Relaxed surfaces of ScC3V2HMo (R3m)

Miller indices refer to the conventional cell with roughly a = 3.0 Å, c = 30.0 Å. A slab's termination, or an adsorbate's site, needn't be the most stable one. Unless it was free, the lattice is the bulk crystal's, which may come from another functional.

A (10-17) slab (15 C, 5 H, 5 Mo, 5 Sc and 10 V atoms), relaxed in r2SCAN with the first 10 atoms held:
40
Lattice="3.0394 0 0 -1.5197 11.6706 0 0 0 24.7735" pbc="T T F"
V 0 10.631 10.609
H 0 1.833 11.926
Mo 1.52 2.968 12.256
C 0 4.415 12.392
Sc 1.52 6.121 12.368
C 0 7.793 12.366
V 1.52 9.2 12.527
C 0 10.732 12.61
V 0 0.346 12.847
H 1.52 3.219 14.165
H 1.52 10.791 7.365
C 0 1.629 7.712
Sc 1.52 3.358 7.786
C 0 5.135 7.886
Mo 1.52 0.273 7.968
V 1.52 6.433 8.231
C 0 8.038 8.192
V 1.52 9.279 8.431
H 1.52 0.437 9.727
Mo 0 1.582 9.944
C 1.52 3.018 10.079
Sc 0 4.688 10.139
C 1.52 6.39 10.135
V 0 7.862 10.359
C 1.52 9.344 10.406
Mo 0 4.342 14.539
Sc 0 7.559 14.63
C 1.52 5.819 14.732
C 1.52 9.182 14.671
V 0 10.575 14.738
C 0 0.398 14.794
V 1.52 1.712 14.901
V 0 0.354 16.741
Mo 1.52 5.856 16.741
V 0 3.181 16.811
C 1.52 1.907 16.931
Sc 1.52 9.014 16.937
C 0 10.682 16.922
C 0 7.215 16.971
H 0 4.834 17.597

A (0001) slab (6 C, 2 H, 2 Mo, 2 Sc and 4 V atoms), relaxed in r2SCAN with the first 8 atoms held:
16
Lattice="3.0394 0 0 -1.5197 2.6322 0 0 0 32.9982" pbc="T T F"
C 0 1.755 12.286
V 1.52 0.877 13.398
C 0 0 14.657
V 0 1.755 15.625
H 0 1.755 17.374
Mo 1.52 0.877 18.165
C 0 0 19.324
Sc 0 1.755 20.787
H 0 0 7.273
Mo 0 1.755 8.242
C 1.52 0.877 9.4
Sc 0 0 10.87
C 1.52 0.877 22.214
V 0 0 23.298
C 0 1.755 24.613
V 1.52 0.877 25.514

A (1 0 -1 10) slab (18 C, 6 H, 6 Mo, 6 Sc and 12 V atoms), relaxed in r2SCAN with the first 16 atoms held:
48
Lattice="3.0394 0 0 0 13.2463 0 0 0 25.7225" pbc="T T F"
C 0 6.321 11.394
V 1.52 7.628 11.41
C 0 3.383 11.649
V 1.52 4.797 11.571
Sc 1.52 1.736 11.934
C 0 0.059 12.247
H 0 10.682 12.224
Mo 1.52 11.856 12.357
C 1.52 8.065 13.366
V 0 9.371 13.382
V 0 6.541 13.543
C 1.52 5.127 13.621
Sc 0 3.48 13.906
C 1.52 1.802 14.219
H 1.52 12.425 14.196
Mo 0 0.353 14.329
C 0 2.925 7.494
V 1.52 4.127 7.585
C 0 0.009 7.686
V 1.52 1.316 7.81
Sc 1.52 11.465 7.896
H 0 7.218 8.115
C 0 9.758 8.079
Mo 1.52 8.457 8.545
C 1.52 4.608 9.464
V 0 5.955 9.457
C 1.52 1.618 9.696
V 0 3.11 9.672
Sc 0 13.175 9.991
C 1.52 11.523 10.212
H 1.52 8.91 10.257
Mo 0 10.068 10.3
V 1.52 11.061 15.208
C 0 9.734 15.292
V 1.52 8.26 15.474
C 0 6.881 15.629
Sc 1.52 5.294 15.844
H 0 1.01 16.237
C 0 3.604 16.195
Mo 1.52 2.092 16.328
V 0 12.657 16.912
V 0 9.953 17.236
C 1.52 11.484 17.243
C 1.52 8.687 17.631
Sc 0 7.069 17.916
Mo 0 3.991 18.118
C 1.52 5.337 18.245
H 1.52 2.666 18.311
